Relaxed structures from a DFT study of adsorbed atomic H on the (0001) surface of Ru (P63/mmc); unreconstructed, on the vicinal (01-19) surface with terraces 10.5 Å wide on average, between A and B steps in turn, one H per 8.1 Å of step

They can include metastable forms, forms that only their symmetry keeps from distorting, and reference structures, such as a clean host or a free molecule. Many lattices were held, and may come from another functional.

A slab (1 H and 138 Ru atoms), relaxed in PBEsol with the first 69 atoms held:
139
Lattice="8.0601 0 0 4.0301 21.3647 0 0 0 24.2" pbc="T T F"
Ru 2.687 12.112 5.488
Ru 5.373 12.112 5.488
Ru 8.06 12.112 5.488
Ru 1.343 1.81 5.565
Ru 4.03 1.81 5.565
Ru 6.717 1.81 5.565
Ru 4.03 14.392 5.949
Ru 6.717 14.392 5.949
Ru 9.403 14.392 5.949
Ru 2.687 4.09 6.026
Ru 5.373 4.09 6.026
Ru 8.06 4.09 6.026
Ru 5.373 16.673 6.41
Ru 8.06 16.673 6.41
Ru 10.747 16.673 6.41
Ru 1.343 6.371 6.487
Ru 4.03 6.371 6.487
Ru 6.717 6.371 6.487
Ru 2.687 8.651 6.949
Ru 5.373 8.651 6.949
Ru 8.06 8.651 6.949
Ru 4.03 18.954 6.872
Ru 6.717 18.954 6.872
Ru 9.403 18.954 6.872
Ru 5.373 21.234 7.333
Ru 8.06 21.234 7.333
Ru 10.747 21.234 7.333
Ru 4.03 10.932 7.41
Ru 6.717 10.932 7.41
Ru 9.403 10.932 7.41
Ru 2.687 2.15 7.794
Ru 5.373 2.15 7.794
Ru 8.06 2.15 7.794
Ru 2.687 13.213 7.871
Ru 5.373 13.213 7.871
Ru 8.06 13.213 7.871
Ru 1.343 4.431 8.255
Ru 4.03 4.431 8.255
Ru 6.717 4.431 8.255
Ru 4.03 15.493 8.332
Ru 6.717 15.493 8.332
Ru 9.403 15.493 8.332
Ru 2.687 6.711 8.717
Ru 5.373 6.711 8.717
Ru 8.06 6.711 8.717
Ru 5.373 17.774 8.793
Ru 8.06 17.774 8.793
Ru 10.747 17.774 8.793
Ru 4.03 8.992 9.178
Ru 6.717 8.992 9.178
Ru 9.403 8.992 9.178
Ru 4.03 20.054 9.255
Ru 6.717 20.054 9.255
Ru 9.403 20.054 9.255
Ru 2.687 11.272 9.639
Ru 5.373 11.272 9.639
Ru 8.06 11.272 9.639
Ru 1.343 0.97 9.716
Ru 4.03 0.97 9.716
Ru 6.717 0.97 9.716
Ru 4.03 13.553 10.1
Ru 6.717 13.553 10.1
Ru 9.403 13.553 10.1
Ru 2.687 3.251 10.177
Ru 5.373 3.251 10.177
Ru 8.06 3.251 10.177
Ru 5.373 15.834 10.562
Ru 8.06 15.834 10.562
Ru 10.747 15.834 10.562
Ru 1.343 5.531 10.641
Ru 4.03 5.531 10.641
Ru 6.717 5.528 10.633
Ru 4.029 18.12 11.01
Ru 6.717 18.121 11.011
Ru 9.405 18.12 11.01
Ru 2.687 7.82 11.097
Ru 5.372 7.823 11.09
Ru 8.061 7.823 11.09
Ru 5.374 20.417 11.496
Ru 8.059 20.417 11.496
Ru 10.747 20.413 11.494
Ru 4.029 10.117 11.558
Ru 6.717 10.118 11.557
Ru 9.405 10.117 11.558
Ru 2.687 1.306 11.958
Ru 5.372 1.312 11.964
Ru 8.062 1.312 11.964
Ru 2.687 12.383 12.036
Ru 5.372 12.381 12.035
Ru 8.061 12.381 12.035
Ru 1.343 3.587 12.429
Ru 4.031 3.587 12.429
Ru 6.717 3.589 12.425
Ru 4.03 14.654 12.514
Ru 6.717 14.656 12.512
Ru 9.404 14.654 12.514
Ru 2.687 5.868 12.881
Ru 5.382 5.872 12.871
Ru 8.052 5.872 12.871
Ru 5.374 16.927 12.942
Ru 8.06 16.927 12.942
Ru 10.747 16.927 12.944
Ru 4.033 8.144 13.319
Ru 6.717 8.143 13.319
Ru 9.4 8.144 13.319
Ru 4.032 19.212 13.395
Ru 6.717 19.215 13.397
Ru 9.401 19.212 13.395
Ru 2.687 10.47 13.823
Ru 5.374 10.47 13.823
Ru 8.059 10.47 13.823
Ru 1.34 0.163 13.88
Ru 4.033 0.163 13.88
Ru 6.717 0.159 13.881
Ru 4.031 12.739 14.204
Ru 6.717 12.742 14.202
Ru 9.402 12.739 14.204
Ru 2.687 2.413 14.283
Ru 5.385 2.422 14.268
Ru 8.049 2.422 14.268
Ru 5.374 14.996 14.648
Ru 8.059 14.996 14.648
Ru 1.333 4.699 14.74
Ru 4.04 4.699 14.74
Ru 6.717 4.684 14.724
Ru 10.747 14.996 14.651
Ru 4.03 17.309 15.097
Ru 6.717 17.308 15.097
Ru 9.404 17.309 15.097
Ru 2.687 7.027 15.161
Ru 5.37 7.019 15.159
Ru 8.064 7.019 15.159
Ru 5.373 19.464 15.499
Ru 8.061 19.464 15.499
Ru 10.747 19.465 15.497
H 2.687 3.738 15.647
Ru 4.033 9.177 15.582
Ru 6.717 9.176 15.582
Ru 9.4 9.177 15.582

A slab (1 H and 138 Ru atoms), relaxed in PBEsol with the first 69 atoms held:
139
Lattice="8.0601 0 0 4.0301 21.3647 0 0 0 24.2" pbc="T T F"
Ru 2.687 12.112 5.488
Ru 5.373 12.112 5.488
Ru 8.06 12.112 5.488
Ru 1.343 1.81 5.565
Ru 4.03 1.81 5.565
Ru 6.717 1.81 5.565
Ru 4.03 14.392 5.949
Ru 6.717 14.392 5.949
Ru 9.403 14.392 5.949
Ru 2.687 4.09 6.026
Ru 5.373 4.09 6.026
Ru 8.06 4.09 6.026
Ru 5.373 16.673 6.41
Ru 8.06 16.673 6.41
Ru 10.747 16.673 6.41
Ru 1.343 6.371 6.487
Ru 4.03 6.371 6.487
Ru 6.717 6.371 6.487
Ru 2.687 8.651 6.949
Ru 5.373 8.651 6.949
Ru 8.06 8.651 6.949
Ru 4.03 18.954 6.872
Ru 6.717 18.954 6.872
Ru 9.403 18.954 6.872
Ru 5.373 21.234 7.333
Ru 8.06 21.234 7.333
Ru 10.747 21.234 7.333
Ru 4.03 10.932 7.41
Ru 6.717 10.932 7.41
Ru 9.403 10.932 7.41
Ru 2.687 2.15 7.794
Ru 5.373 2.15 7.794
Ru 8.06 2.15 7.794
Ru 2.687 13.213 7.871
Ru 5.373 13.213 7.871
Ru 8.06 13.213 7.871
Ru 1.343 4.431 8.255
Ru 4.03 4.431 8.255
Ru 6.717 4.431 8.255
Ru 4.03 15.493 8.332
Ru 6.717 15.493 8.332
Ru 9.403 15.493 8.332
Ru 2.687 6.711 8.717
Ru 5.373 6.711 8.717
Ru 8.06 6.711 8.717
Ru 5.373 17.774 8.793
Ru 8.06 17.774 8.793
Ru 10.747 17.774 8.793
Ru 4.03 8.992 9.178
Ru 6.717 8.992 9.178
Ru 9.403 8.992 9.178
Ru 4.03 20.054 9.255
Ru 6.717 20.054 9.255
Ru 9.403 20.054 9.255
Ru 2.687 11.272 9.639
Ru 5.373 11.272 9.639
Ru 8.06 11.272 9.639
Ru 1.343 0.97 9.716
Ru 4.03 0.97 9.716
Ru 6.717 0.97 9.716
Ru 4.03 13.553 10.1
Ru 6.717 13.553 10.1
Ru 9.403 13.553 10.1
Ru 2.687 3.251 10.177
Ru 5.373 3.251 10.177
Ru 8.06 3.251 10.177
Ru 5.373 15.834 10.562
Ru 8.06 15.834 10.562
Ru 10.747 15.834 10.562
Ru 1.344 5.533 10.635
Ru 4.03 5.533 10.635
Ru 6.717 5.53 10.636
Ru 4.029 18.12 11.01
Ru 6.717 18.122 11.01
Ru 9.404 18.12 11.01
Ru 2.687 7.818 11.098
Ru 5.371 7.823 11.096
Ru 8.063 7.823 11.096
Ru 5.375 20.415 11.495
Ru 8.059 20.415 11.495
Ru 10.747 20.413 11.494
Ru 4.028 10.115 11.559
Ru 6.717 10.115 11.556
Ru 9.405 10.115 11.559
Ru 2.687 1.311 11.967
Ru 5.373 1.311 11.966
Ru 8.06 1.311 11.966
Ru 2.687 12.382 12.04
Ru 5.371 12.382 12.032
Ru 8.062 12.382 12.032
Ru 1.344 3.588 12.427
Ru 4.03 3.588 12.427
Ru 6.717 3.584 12.426
Ru 4.03 14.654 12.512
Ru 6.717 14.656 12.509
Ru 9.404 14.654 12.512
Ru 2.687 5.858 12.873
Ru 5.375 5.865 12.872
Ru 8.059 5.865 12.872
Ru 5.373 16.927 12.942
Ru 8.06 16.927 12.942
Ru 10.747 16.926 12.945
Ru 4.031 8.141 13.328
Ru 6.717 8.14 13.314
Ru 9.402 8.141 13.328
Ru 4.032 19.213 13.396
Ru 6.717 19.213 13.398
Ru 9.402 19.213 13.396
Ru 2.687 10.469 13.823
Ru 5.383 10.47 13.819
Ru 8.05 10.47 13.819
Ru 1.343 0.162 13.881
Ru 4.03 0.162 13.881
Ru 6.717 0.161 13.883
Ru 4.031 12.738 14.204
Ru 6.717 12.74 14.2
Ru 9.402 12.738 14.204
Ru 2.687 2.43 14.271
Ru 5.373 2.425 14.272
Ru 8.06 2.425 14.272
Ru 5.375 14.996 14.647
Ru 8.059 14.996 14.647
Ru 1.339 4.695 14.725
Ru 4.035 4.695 14.725
Ru 6.717 4.688 14.723
Ru 10.747 14.994 14.651
Ru 4.03 17.308 15.097
Ru 6.717 17.307 15.097
Ru 9.403 17.308 15.097
Ru 2.687 6.988 15.173
Ru 5.378 7.006 15.157
Ru 8.055 7.006 15.157
Ru 5.373 19.464 15.5
Ru 8.06 19.464 15.5
Ru 10.747 19.465 15.498
Ru 4.054 9.183 15.587
Ru 6.717 9.163 15.576
Ru 9.38 9.183 15.587
H 2.687 8.34 16.566
